Relaxed structures from a DFT study of a neutral Ca atom on Ga's site in clean GaN(0001)-2×2 with Ga adatoms

They can include metastable forms and reference structures, such as a clean host or a free molecule. Learned potentials proposed many of the starting structures, and made any amorphous part.

A slab (B3CaF9Ga62H9N60, net moment 1 μB), relaxed in r2SCAN+rVV10 with the first 45 atoms held:
144
Lattice="11.0051 0 0 -5.5026 9.5307 0 0 0 27.5" pbc="T T F"
F 0.544 0.077 6
F 2.546 1.078 6
F 7.915 2.021 6
F 6.047 3.254 6
F 8.049 4.255 6
F 2.412 5.198 6
F 0.545 6.431 6
F 2.546 7.432 6
F -3.091 8.375 6
B 1.834 0 6.457
B 7.337 3.177 6.457
B 1.834 6.354 6.457
H 7.337 0 6.987
H -0.917 1.588 6.987
H 4.586 1.588 6.987
H 1.834 3.177 6.987
H -0.917 4.765 6.987
H 4.585 4.765 6.987
H -3.668 6.354 6.987
H -0.917 7.942 6.987
H 4.585 7.942 6.987
N 1.834 0 7.997
N 7.337 0 7.997
N -0.917 1.588 7.997
N 4.586 1.588 7.997
N 1.834 3.177 7.997
N 7.337 3.177 7.997
N -0.917 4.765 7.997
N 4.585 4.765 7.997
N -3.668 6.354 7.997
N 1.834 6.354 7.997
N -0.917 7.942 7.997
N 4.585 7.942 7.997
Ga 3.668 0 8.635
Ga 9.171 0 8.635
Ga 0.917 1.588 8.635
Ga 6.42 1.588 8.635
Ga -1.834 3.177 8.635
Ga 3.668 3.177 8.635
Ga 0.917 4.765 8.635
Ga 6.42 4.765 8.635
Ga -1.834 6.354 8.635
Ga 3.668 6.354 8.635
Ga -4.585 7.942 8.635
Ga 0.917 7.942 8.635
N 3.675 0 10.578
N 9.17 0 10.57
N 0.914 1.595 10.576
N 6.417 1.582 10.578
N -1.828 3.177 10.579
N 3.668 3.177 10.571
N 0.915 4.759 10.579
N 6.415 4.771 10.576
N -1.834 6.355 10.57
N 3.675 6.353 10.579
N 0.914 7.948 10.575
N 6.417 7.937 10.578
Ga 1.834 0.002 11.214
Ga -0.914 1.589 11.228
Ga 4.586 1.587 11.229
Ga 1.833 3.174 11.232
Ga 7.335 3.178 11.214
Ga -0.916 4.764 11.227
Ga 4.588 4.765 11.232
Ga 1.832 6.357 11.213
Ga 7.334 6.351 11.228
Ga -0.914 7.944 11.231
Ga 4.586 7.941 11.227
Ga 1.831 9.528 11.231
N 1.833 0.005 13.162
N -0.913 1.587 13.168
N 4.585 1.59 13.167
N 1.835 3.172 13.175
N 7.333 3.18 13.162
N -0.917 4.767 13.167
N 4.589 4.762 13.175
N 7.336 6.349 13.168
N 1.831 6.36 13.162
N -0.912 7.943 13.171
N 4.584 7.944 13.167
N 1.831 9.526 13.171
Ga 3.668 0.001 13.812
Ga 9.168 0.002 13.81
Ga 0.916 1.586 13.832
Ga 6.419 1.589 13.811
Ga 3.67 3.173 13.821
Ga 9.168 3.175 13.803
Ga 0.92 4.768 13.804
Ga 6.422 4.764 13.832
Ga -1.834 6.358 13.81
Ga 3.665 6.353 13.804
Ga -4.582 7.944 13.803
Ga 0.917 7.942 13.838
N 3.669 0 15.745
N 9.166 0.004 15.744
N 6.419 1.588 15.746
N 9.169 3.173 15.738
N 0.922 4.767 15.742
N -1.836 6.36 15.744
N 3.665 6.351 15.742
N -4.581 7.942 15.738
N 0.914 1.587 15.797
N 3.671 3.173 15.762
N 6.422 4.768 15.797
N 0.917 7.943 15.803
Ga 7.349 0.031 16.421
Ga 4.593 1.575 16.437
Ga 10.054 1.589 16.405
Ga 7.351 3.146 16.411
Ga 1.842 3.2 16.396
Ga -0.919 4.766 16.387
Ga 4.561 4.77 16.396
Ga 1.848 6.33 16.412
Ga -3.651 6.383 16.405
Ga -0.95 7.947 16.421
Ga 4.586 7.945 16.387
Ga -3.649 9.503 16.41
N 4.596 1.57 18.333
N -0.911 4.766 18.265
N 4.582 7.938 18.265
N 7.345 0.033 18.383
N 10.052 1.588 18.379
N 1.841 3.195 18.379
N 7.356 3.156 18.365
N 4.566 4.768 18.379
N 1.849 6.328 18.384
N -3.65 6.385 18.379
N -0.949 7.952 18.383
N -3.66 9.504 18.365
Ga 0.909 1.574 18.681
Ga 6.437 4.765 18.681
Ga 0.911 7.952 18.683
Ga 3.695 3.131 19.009
Ga -1.832 3.197 19.116
Ga 0.894 4.769 19.137
Ga -1.811 6.348 19.121
Ga 3.677 6.375 19.137
Ga 6.402 7.95 19.117
Ga 3.662 9.508 19.121
Ga 3.655 0.023 19.268
Ga 6.406 1.611 19.268
Ga -0.935 4.76 20.775
Ga 4.6 7.955 20.775
Ca 4.631 1.508 21.541

A slab (B3CaF9Ga62H9N60, net moment 1 μB), relaxed in r2SCAN+rVV10 with the first 45 atoms held:
144
Lattice="11.0051 0 0 -5.5026 9.5307 0 0 0 27.5" pbc="T T F"
F 0.544 0.077 6
F 2.546 1.078 6
F 7.915 2.021 6
F 6.047 3.254 6
F 8.049 4.255 6
F 2.412 5.198 6
F 0.545 6.431 6
F 2.546 7.432 6
F -3.091 8.375 6
B 1.834 0 6.457
B 7.337 3.177 6.457
B 1.834 6.354 6.457
H 7.337 0 6.987
H -0.917 1.588 6.987
H 4.586 1.588 6.987
H 1.834 3.177 6.987
H -0.917 4.765 6.987
H 4.585 4.765 6.987
H -3.668 6.354 6.987
H -0.917 7.942 6.987
H 4.585 7.942 6.987
N 1.834 0 7.997
N 7.337 0 7.997
N -0.917 1.588 7.997
N 4.586 1.588 7.997
N 1.834 3.177 7.997
N 7.337 3.177 7.997
N -0.917 4.765 7.997
N 4.585 4.765 7.997
N -3.668 6.354 7.997
N 1.834 6.354 7.997
N -0.917 7.942 7.997
N 4.585 7.942 7.997
Ga 3.668 0 8.635
Ga 9.171 0 8.635
Ga 0.917 1.588 8.635
Ga 6.42 1.588 8.635
Ga -1.834 3.177 8.635
Ga 3.668 3.177 8.635
Ga 0.917 4.765 8.635
Ga 6.42 4.765 8.635
Ga -1.834 6.354 8.635
Ga 3.668 6.354 8.635
Ga -4.585 7.942 8.635
Ga 0.917 7.942 8.635
N 3.674 0.003 10.578
N 9.171 0 10.57
N 0.916 1.596 10.577
N 6.415 1.584 10.578
N -1.829 3.177 10.579
N 3.668 3.178 10.572
N 0.917 4.757 10.578
N 6.413 4.77 10.577
N -1.834 6.354 10.57
N 3.676 6.35 10.578
N 0.914 7.947 10.575
N 6.418 7.938 10.579
Ga 1.834 0.004 11.214
Ga 7.333 0 11.226
Ga -0.913 1.59 11.226
Ga 4.585 1.59 11.233
Ga 1.835 3.175 11.238
Ga 7.333 3.179 11.214
Ga -0.912 4.764 11.226
Ga 4.586 4.764 11.238
Ga 1.834 6.354 11.211
Ga 7.333 6.35 11.227
Ga -0.915 7.946 11.226
Ga 4.585 7.937 11.226
N 1.832 0.008 13.164
N 7.333 0 13.164
N -0.911 1.588 13.167
N 4.583 1.592 13.174
N 1.839 3.173 13.182
N 7.33 3.183 13.164
N -0.91 4.766 13.164
N 4.586 4.759 13.182
N 7.334 6.348 13.167
N 1.834 6.355 13.156
N -0.915 7.945 13.164
N 4.582 7.936 13.164
Ga 3.668 0.002 13.813
Ga 9.169 -0.001 13.796
Ga 0.917 1.592 13.836
Ga 6.419 1.59 13.813
Ga 3.67 3.174 13.844
Ga 9.168 3.178 13.795
Ga 0.926 4.769 13.819
Ga 6.417 4.767 13.836
Ga 3.661 6.348 13.819
Ga -1.833 6.355 13.796
Ga -4.585 7.945 13.795
Ga 0.919 7.938 13.815
N 9.167 3.178 15.732
N -1.83 6.355 15.725
N -4.584 7.946 15.732
N 3.665 9.527 15.725
N 0.909 1.593 15.803
N 6.422 1.588 15.754
N 3.673 3.168 15.79
N 0.931 4.772 15.757
N 6.42 4.775 15.803
N 3.656 6.345 15.757
N 0.918 7.94 15.762
N -1.835 9.528 15.754
Ga 4.593 1.576 16.445
Ga 10.038 1.585 16.388
Ga 7.353 3.161 16.387
Ga -0.912 4.767 16.379
Ga -3.641 6.395 16.388
Ga 1.833 6.356 16.441
Ga -0.922 7.931 16.391
Ga 4.582 7.938 16.38
Ga -3.662 9.509 16.387
Ga 1.846 9.529 16.391
Ga 1.848 3.206 16.453
Ga 4.553 4.768 16.453
N 7.376 0.012 18.328
N -0.937 4.776 18.259
N -0.947 7.914 18.328
N 4.586 7.964 18.259
N 4.637 1.499 18.351
N 10.003 1.589 18.359
N 1.763 3.192 18.398
N 7.355 3.19 18.375
N 4.608 4.835 18.398
N -3.626 6.428 18.359
N 1.824 6.371 18.403
N -3.689 9.522 18.375
Ga 0.849 1.599 18.649
Ga 6.444 4.83 18.649
Ga 0.893 7.985 18.945
Ga 6.456 1.596 19.003
Ga -1.859 9.503 19.004
Ga -1.817 3.211 19.135
Ga 0.873 4.784 19.095
Ga -1.814 6.348 19.107
Ga 3.674 6.401 19.095
Ga 6.382 7.945 19.135
Ga 3.664 9.51 19.107
Ca 3.682 3.153 19.626
Ga 5.291 0.366 20.849
Ga -0.924 4.796 20.787
Ga 4.562 7.963 20.787

A slab (B3CaF9Ga62H9N60, net moment 1 μB), relaxed in r2SCAN+rVV10 with the first 45 atoms held:
144
Lattice="11.0051 0 0 -5.5026 9.5307 0 0 0 27.5" pbc="T T F"
F 0.544 0.077 6
F 2.546 1.078 6
F 7.915 2.021 6
F 6.047 3.254 6
F 8.049 4.255 6
F 2.412 5.198 6
F 0.545 6.431 6
F 2.546 7.432 6
F -3.091 8.375 6
B 1.834 0 6.457
B 7.337 3.177 6.457
B 1.834 6.354 6.457
H 7.337 0 6.987
H -0.917 1.588 6.987
H 4.586 1.588 6.987
H 1.834 3.177 6.987
H -0.917 4.765 6.987
H 4.585 4.765 6.987
H -3.668 6.354 6.987
H -0.917 7.942 6.987
H 4.585 7.942 6.987
N 1.834 0 7.997
N 7.337 0 7.997
N -0.917 1.588 7.997
N 4.586 1.588 7.997
N 1.834 3.177 7.997
N 7.337 3.177 7.997
N -0.917 4.765 7.997
N 4.585 4.765 7.997
N -3.668 6.354 7.997
N 1.834 6.354 7.997
N -0.917 7.942 7.997
N 4.585 7.942 7.997
Ga 3.668 0 8.635
Ga 9.171 0 8.635
Ga 0.917 1.588 8.635
Ga 6.42 1.588 8.635
Ga -1.834 3.177 8.635
Ga 3.668 3.177 8.635
Ga 0.917 4.765 8.635
Ga 6.42 4.765 8.635
Ga -1.834 6.354 8.635
Ga 3.668 6.354 8.635
Ga -4.585 7.942 8.635
Ga 0.917 7.942 8.635
N 3.675 0 10.579
N 9.17 0 10.569
N 0.914 1.594 10.573
N 6.416 1.583 10.581
N -1.828 3.177 10.577
N 3.669 3.177 10.571
N 0.915 4.759 10.578
N 6.415 4.771 10.576
N -1.834 6.355 10.571
N 3.675 6.352 10.58
N 0.913 7.947 10.576
N 6.417 7.937 10.578
Ga 1.833 0.003 11.213
Ga -0.914 1.59 11.227
Ga 4.585 1.587 11.233
Ga 1.832 3.174 11.23
Ga 7.337 3.18 11.212
Ga -0.915 4.764 11.229
Ga 4.588 4.765 11.232
Ga 1.832 6.355 11.214
Ga 7.334 6.353 11.229
Ga -0.914 7.945 11.231
Ga 4.587 7.942 11.228
Ga 1.832 9.527 11.229
N 1.831 0.006 13.158
N -0.912 1.587 13.161
N 4.581 1.59 13.176
N 1.833 3.171 13.168
N 7.336 3.183 13.161
N -0.916 4.766 13.167
N 4.589 4.761 13.176
N 1.83 6.358 13.163
N 7.335 6.351 13.171
N -0.913 7.944 13.174
N 4.586 7.945 13.167
N 1.834 9.525 13.171
Ga 9.175 0.008 13.813
Ga 0.914 1.587 13.839
Ga 6.425 1.59 13.796
Ga 3.658 3.179 13.822
Ga 9.174 3.17 13.808
Ga 0.923 4.761 13.811
Ga 6.422 4.765 13.829
Ga -1.834 6.354 13.805
Ga 3.666 6.355 13.8
Ga -4.58 7.95 13.809
Ga 0.918 7.94 13.832
Ga -1.846 9.528 13.814
N 9.173 0.009 15.742
N 6.431 1.589 15.738
N 9.174 3.168 15.739
N 0.926 4.757 15.745
N -1.835 6.358 15.743
N 3.666 6.35 15.74
N -4.578 7.951 15.741
N 0.907 1.588 15.78
N 3.657 3.179 15.767
N 6.423 4.77 15.8
N 0.918 7.939 15.804
N -1.848 9.527 15.757
Ga 4.594 1.582 16.343
Ga 7.362 0.025 16.398
Ga 7.363 3.154 16.395
Ga -0.914 4.758 16.372
Ga 4.56 4.775 16.39
Ga 1.851 6.317 16.406
Ga -3.651 6.393 16.403
Ga -0.947 7.938 16.397
Ga 4.588 7.95 16.371
Ga 1.81 0.009 16.466
Ga 10.086 1.589 16.475
Ga 1.807 3.166 16.467
N 4.584 7.937 18.25
N 4.604 1.582 18.267
N -0.913 4.77 18.251
N 7.321 0.02 18.377
N 9.966 1.589 18.367
N 1.854 3.248 18.385
N 7.326 3.166 18.372
N 4.577 4.784 18.396
N 1.863 6.347 18.382
N -3.637 6.365 18.38
N -0.932 7.929 18.397
N -3.656 9.459 18.375
Ga 6.433 4.779 18.691
Ga 0.924 7.936 18.691
Ga 3.626 0.005 18.936
Ga 3.648 3.167 18.876
Ga 6.432 1.6 19.118
Ga -1.829 3.18 19.059
Ga 0.912 4.773 19.085
Ga -1.814 6.308 19.146
Ga 6.411 7.938 19.077
Ga 3.67 9.529 19.06
Ga 3.685 6.403 19.15
Ca 0.846 1.585 19.696
Ga 4.612 1.519 20.771
Ga -0.895 4.702 20.763
Ga 4.612 8.008 20.762

A slab (B3CaF9Ga62H9N60, net moment 1 μB), relaxed in r2SCAN+rVV10 with the first 45 atoms held:
144
Lattice="11.0051 0 0 -5.5026 9.5307 0 0 0 27.5" pbc="T T F"
F 0.544 0.077 6
F 2.546 1.078 6
F 7.915 2.021 6
F 6.047 3.254 6
F 8.049 4.255 6
F 2.412 5.198 6
F 0.545 6.431 6
F 2.546 7.432 6
F -3.091 8.375 6
B 1.834 0 6.457
B 7.337 3.177 6.457
B 1.834 6.354 6.457
H 7.337 0 6.987
H -0.917 1.588 6.987
H 4.586 1.588 6.987
H 1.834 3.177 6.987
H -0.917 4.765 6.987
H 4.585 4.765 6.987
H -3.668 6.354 6.987
H -0.917 7.942 6.987
H 4.585 7.942 6.987
N 1.834 0 7.997
N 7.337 0 7.997
N -0.917 1.588 7.997
N 4.586 1.588 7.997
N 1.834 3.177 7.997
N 7.337 3.177 7.997
N -0.917 4.765 7.997
N 4.585 4.765 7.997
N -3.668 6.354 7.997
N 1.834 6.354 7.997
N -0.917 7.942 7.997
N 4.585 7.942 7.997
Ga 3.668 0 8.635
Ga 9.171 0 8.635
Ga 0.917 1.588 8.635
Ga 6.42 1.588 8.635
Ga -1.834 3.177 8.635
Ga 3.668 3.177 8.635
Ga 0.917 4.765 8.635
Ga 6.42 4.765 8.635
Ga -1.834 6.354 8.635
Ga 3.668 6.354 8.635
Ga -4.585 7.942 8.635
Ga 0.917 7.942 8.635
N 3.676 0.003 10.586
N 9.173 0.002 10.569
N 0.91 1.595 10.572
N 6.414 1.583 10.586
N -1.826 3.176 10.577
N 3.67 3.175 10.578
N 0.915 4.762 10.578
N 6.417 4.774 10.572
N -1.837 6.353 10.569
N 3.673 6.354 10.578
N 0.915 7.945 10.571
N 6.417 7.934 10.577
Ga 1.827 0.003 11.207
Ga -0.915 1.59 11.232
Ga 1.827 3.174 11.226
Ga 7.338 3.185 11.207
Ga -0.916 4.764 11.227
Ga 4.591 4.77 11.227
Ga 1.833 6.356 11.216
Ga 7.334 6.352 11.232
Ga -0.911 7.939 11.223
Ga 4.586 7.941 11.227
Ga 1.834 9.524 11.223
Ga 4.586 1.587 11.259
N 1.811 0.005 13.148
N 7.344 3.2 13.148
N -0.915 1.588 13.177
N 4.585 1.588 13.223
N 1.816 3.173 13.164
N -0.917 4.767 13.164
N 4.598 4.779 13.164
N 1.832 6.358 13.17
N 7.336 6.352 13.178
N -0.903 7.924 13.157
N 4.584 7.943 13.164
N 1.843 9.509 13.157
Ga 0.918 1.587 13.834
Ga 6.468 1.591 13.8
Ga -1.834 3.18 13.808
Ga 3.648 3.211 13.816
Ga 0.914 4.77 13.808
Ga 6.421 4.764 13.834
Ga -1.833 6.351 13.812
Ga 3.666 6.358 13.808
Ga 0.916 7.944 13.836
Ga 6.416 7.943 13.808
Ga -1.861 9.49 13.801
Ga 3.67 9.528 13.813
N 6.683 1.592 15.679
N -1.79 3.191 15.749
N 3.549 3.383 15.705
N 6.385 7.91 15.749
N -1.969 9.305 15.68
N 0.922 1.589 15.822
N 0.888 4.8 15.75
N 6.417 4.761 15.822
N -1.847 6.309 15.751
N 3.653 6.396 15.75
N 0.911 7.952 15.823
N 3.713 9.519 15.751
Ga 7.406 0.022 16.404
Ca 4.602 1.562 16.405
Ga 10.056 1.59 16.4
Ga 1.811 3.242 16.393
Ga 7.405 3.16 16.403
Ga -0.916 4.766 16.404
Ga 4.54 4.818 16.393
Ga 1.846 6.334 16.406
Ga -3.654 6.382 16.401
Ga -0.971 7.893 16.404
Ga 4.584 7.942 16.404
Ga -3.689 9.463 16.402
N -0.915 4.771 18.284
N 4.579 7.943 18.284
N 7.347 0.037 18.411
N 10.045 1.593 18.387
N 1.838 3.203 18.419
N 7.355 3.165 18.411
N 4.561 4.774 18.419
N 1.846 6.332 18.391
N -3.651 6.394 18.388
N -0.954 7.952 18.411
N -3.668 9.509 18.41
N 4.591 1.578 18.612
Ga 0.894 1.587 18.689
Ga 6.433 4.784 18.689
Ga 0.914 7.947 18.686
Ga 3.669 3.176 19.036
Ga 6.463 1.615 19.208
Ga -1.808 3.206 19.156
Ga 0.881 4.79 19.167
Ga -1.826 6.33 19.154
Ga 3.665 6.396 19.167
Ga 6.38 7.934 19.158
Ga -1.88 9.506 19.2
Ga 3.685 9.512 19.152
Ga -0.928 4.771 20.823
Ga 4.582 7.956 20.823
Ga 4.724 1.338 21.001

A slab (B3CaF9Ga62H9N60, net moment 1 μB), relaxed in r2SCAN+rVV10 with the first 45 atoms held:
144
Lattice="11.0051 0 0 -5.5026 9.5307 0 0 0 27.5" pbc="T T F"
F 0.544 0.077 6
F 2.546 1.078 6
F 7.915 2.021 6
F 6.047 3.254 6
F 8.049 4.255 6
F 2.412 5.198 6
F 0.545 6.431 6
F 2.546 7.432 6
F -3.091 8.375 6
B 1.834 0 6.457
B 7.337 3.177 6.457
B 1.834 6.354 6.457
H 7.337 0 6.987
H -0.917 1.588 6.987
H 4.586 1.588 6.987
H 1.834 3.177 6.987
H -0.917 4.765 6.987
H 4.585 4.765 6.987
H -3.668 6.354 6.987
H -0.917 7.942 6.987
H 4.585 7.942 6.987
N 1.834 0 7.997
N 7.337 0 7.997
N -0.917 1.588 7.997
N 4.586 1.588 7.997
N 1.834 3.177 7.997
N 7.337 3.177 7.997
N -0.917 4.765 7.997
N 4.585 4.765 7.997
N -3.668 6.354 7.997
N 1.834 6.354 7.997
N -0.917 7.942 7.997
N 4.585 7.942 7.997
Ga 3.668 0 8.635
Ga 9.171 0 8.635
Ga 0.917 1.588 8.635
Ga 6.42 1.588 8.635
Ga -1.834 3.177 8.635
Ga 3.668 3.177 8.635
Ga 0.917 4.765 8.635
Ga 6.42 4.765 8.635
Ga -1.834 6.354 8.635
Ga 3.668 6.354 8.635
Ga -4.585 7.942 8.635
Ga 0.917 7.942 8.635
N 0.915 1.596 10.578
N 6.419 1.583 10.58
N -1.831 3.174 10.575
N 3.667 3.176 10.574
N 0.915 4.759 10.581
N 6.419 4.77 10.576
N -1.836 6.358 10.569
N 3.678 6.355 10.575
N 6.416 7.936 10.579
N 0.912 7.951 10.575
N -1.827 9.528 10.578
N 3.667 9.53 10.571
Ga 1.834 0.002 11.212
Ga -0.915 1.589 11.228
Ga 4.587 1.584 11.227
Ga 1.832 3.174 11.247
Ga 7.336 3.178 11.217
Ga -0.922 4.763 11.219
Ga 4.589 4.767 11.227
Ga 1.836 6.36 11.204
Ga 7.333 6.352 11.229
Ga -0.914 7.944 11.233
Ga 4.586 7.941 11.23
Ga 1.832 9.529 11.232
N -0.937 4.764 13.149
N 1.841 6.375 13.144
N 4.59 1.577 13.164
N 10.085 1.586 13.165
N 1.833 3.175 13.195
N 7.334 3.179 13.173
N 4.596 4.771 13.164
N 7.334 6.35 13.172
N -0.911 7.939 13.181
N 4.585 7.945 13.174
N -3.667 9.53 13.156
N 1.834 9.526 13.176
Ga 9.172 0.004 13.815
Ga 6.422 1.587 13.808
Ga -1.828 3.172 13.808
Ga 3.684 3.176 13.821
Ga 0.904 4.793 13.791
Ga 6.421 4.765 13.828
Ga 3.665 6.349 13.801
Ga -1.836 6.35 13.809
Ga -4.582 7.946 13.804
Ga 0.922 7.94 13.833
Ga -1.842 9.529 13.808
Ga 0.91 1.575 13.852
N 3.845 3.171 15.712
N 0.802 4.965 15.66
N 6.411 7.918 15.745
N 0.835 1.447 15.763
N 6.457 1.577 15.761
N -1.819 3.167 15.759
N 6.456 4.773 15.81
N 3.664 6.336 15.756
N -1.869 6.38 15.751
N 0.913 7.981 15.817
N -1.846 9.528 15.763
N 3.649 9.512 15.759
Ga 7.361 0.021 16.409
Ga 4.615 1.579 16.363
Ga 10.065 1.555 16.42
Ga 7.371 3.152 16.385
Ga -0.934 4.801 16.384
Ga 4.597 4.757 16.38
Ga -3.661 6.388 16.399
Ga 1.828 6.354 16.387
Ga -0.95 7.94 16.389
Ga 4.582 7.933 16.381
Ga -3.688 9.493 16.406
Ca 1.815 3.265 16.638
N 4.586 1.555 18.306
N -0.863 4.724 18.285
N 4.581 7.914 18.268
N 7.354 0 18.404
N 10.071 1.568 18.422
N 7.37 3.149 18.38
N 4.562 4.726 18.421
N 1.849 6.277 18.406
N -3.658 6.37 18.373
N -0.941 7.918 18.381
N -3.667 9.485 18.408
Ga 6.438 4.76 18.689
Ga 0.924 7.902 18.687
Ga 0.896 1.524 18.931
N 1.855 3.122 19.007
Ga 6.441 1.595 19.063
Ga 3.741 3.114 19.137
Ga -1.794 3.194 19.138
Ga -1.833 6.313 19.123
Ga 3.678 6.361 19.14
Ga 6.385 7.908 19.14
Ga -1.85 9.499 19.088
Ga 3.688 9.481 19.148
Ga 0.871 4.795 19.352
Ga 4.744 1.321 20.847
Ga 4.59 7.918 20.81
Ga -1.051 4.812 20.853

A slab (B3CaF9Ga62H9N60, net moment 1 μB), relaxed in r2SCAN+rVV10 with the first 45 atoms held:
144
Lattice="11.0051 0 0 -5.5026 9.5307 0 0 0 27.5" pbc="T T F"
F 0.544 0.077 6
F 2.546 1.078 6
F 7.915 2.021 6
F 6.047 3.254 6
F 8.049 4.255 6
F 2.412 5.198 6
F 0.545 6.431 6
F 2.546 7.432 6
F -3.091 8.375 6
B 1.834 0 6.457
B 7.337 3.177 6.457
B 1.834 6.354 6.457
H 7.337 0 6.987
H -0.917 1.588 6.987
H 4.586 1.588 6.987
H 1.834 3.177 6.987
H -0.917 4.765 6.987
H 4.585 4.765 6.987
H -3.668 6.354 6.987
H -0.917 7.942 6.987
H 4.585 7.942 6.987
N 1.834 0 7.997
N 7.337 0 7.997
N -0.917 1.588 7.997
N 4.586 1.588 7.997
N 1.834 3.177 7.997
N 7.337 3.177 7.997
N -0.917 4.765 7.997
N 4.585 4.765 7.997
N -3.668 6.354 7.997
N 1.834 6.354 7.997
N -0.917 7.942 7.997
N 4.585 7.942 7.997
Ga 3.668 0 8.635
Ga 9.171 0 8.635
Ga 0.917 1.588 8.635
Ga 6.42 1.588 8.635
Ga -1.834 3.177 8.635
Ga 3.668 3.177 8.635
Ga 0.917 4.765 8.635
Ga 6.42 4.765 8.635
Ga -1.834 6.354 8.635
Ga 3.668 6.354 8.635
Ga -4.585 7.942 8.635
Ga 0.917 7.942 8.635
N 9.17 0.001 10.571
N 0.906 1.583 10.569
N 6.431 1.581 10.572
N -1.827 3.177 10.583
N 3.668 3.177 10.592
N 0.907 4.77 10.573
N 6.43 4.772 10.569
N -1.834 6.355 10.571
N 3.67 6.365 10.573
N 0.913 7.949 10.581
N 6.417 7.936 10.583
N -1.833 9.518 10.572
Ga 1.834 0.004 11.211
Ga -0.918 1.589 11.229
Ga 4.598 1.566 11.231
Ga 1.808 3.174 11.234
Ga 7.333 3.179 11.211
Ga -0.92 4.765 11.228
Ga 4.601 4.787 11.234
Ga -3.669 6.354 11.229
Ga 1.834 6.354 11.21
Ga -0.914 7.941 11.231
Ga 4.587 7.945 11.228
Ga 1.834 9.527 11.231
N 4.688 1.41 13.119
N 1.627 3.172 13.125
N 4.694 4.943 13.125
N 1.836 0.011 13.176
N 10.049 1.579 13.179
N 7.326 3.181 13.176
N -0.961 4.776 13.176
N -3.64 6.383 13.179
N 1.835 6.352 13.175
N -0.9 7.901 13.182
N 4.598 7.986 13.176
N 1.861 9.495 13.182
Ga 9.17 0.002 13.814
Ga 0.873 1.584 13.808
Ga 6.444 1.554 13.788
Ga 9.158 3.176 13.803
Ga 0.875 4.77 13.784
Ga 6.446 4.801 13.808
Ga -1.835 6.356 13.814
Ga 3.686 6.392 13.784
Ga 0.923 7.933 13.828
Ga -4.578 7.953 13.803
Ga -1.817 9.492 13.788
Ca 3.669 3.176 13.982
N 9.169 0.007 15.762
N 0.903 1.58 15.816
N 6.43 1.585 15.764
N 9.16 3.175 15.762
N 0.906 4.777 15.755
N 6.434 4.774 15.816
N -1.839 6.36 15.762
N 3.664 6.369 15.755
N 0.92 7.938 15.82
N -4.578 7.951 15.762
N -1.836 9.52 15.764
N 3.661 3.189 16.309
Ga 7.362 0.014 16.419
Ga 10.043 1.59 16.42
Ga 7.347 3.153 16.427
Ga -0.936 4.771 16.404
Ga 1.85 6.326 16.424
Ga -3.647 6.393 16.42
Ga -0.942 7.927 16.418
Ga 4.59 7.961 16.404
Ga -3.653 9.51 16.427
Ga 4.641 1.493 16.464
Ga 1.727 3.205 16.461
Ga 4.614 4.872 16.461
N -0.921 4.763 18.286
N 4.589 7.944 18.286
N 7.356 0.014 18.397
N 4.624 1.521 18.402
N 10.043 1.586 18.4
N 7.344 3.143 18.423
Ga 3.677 3.162 18.445
N 1.858 6.312 18.413
N -3.643 6.392 18.4
N -0.939 7.932 18.396
N -3.642 9.507 18.423
N 1.765 3.186 18.49
N 4.612 4.83 18.49
Ga 0.923 7.932 18.713
Ga 0.882 1.551 18.766
Ga 6.47 4.777 18.765
Ga -1.818 6.335 19.149
Ga 3.677 9.507 19.148
Ga 6.445 1.568 19.218
Ga -1.814 3.199 19.154
Ga 0.866 4.791 19.214
Ga 3.672 6.411 19.214
Ga 6.39 7.936 19.154
Ga -1.829 9.499 19.217
Ga -0.97 4.779 20.832
Ga 4.6 7.994 20.832
Ga 4.747 1.308 21.04
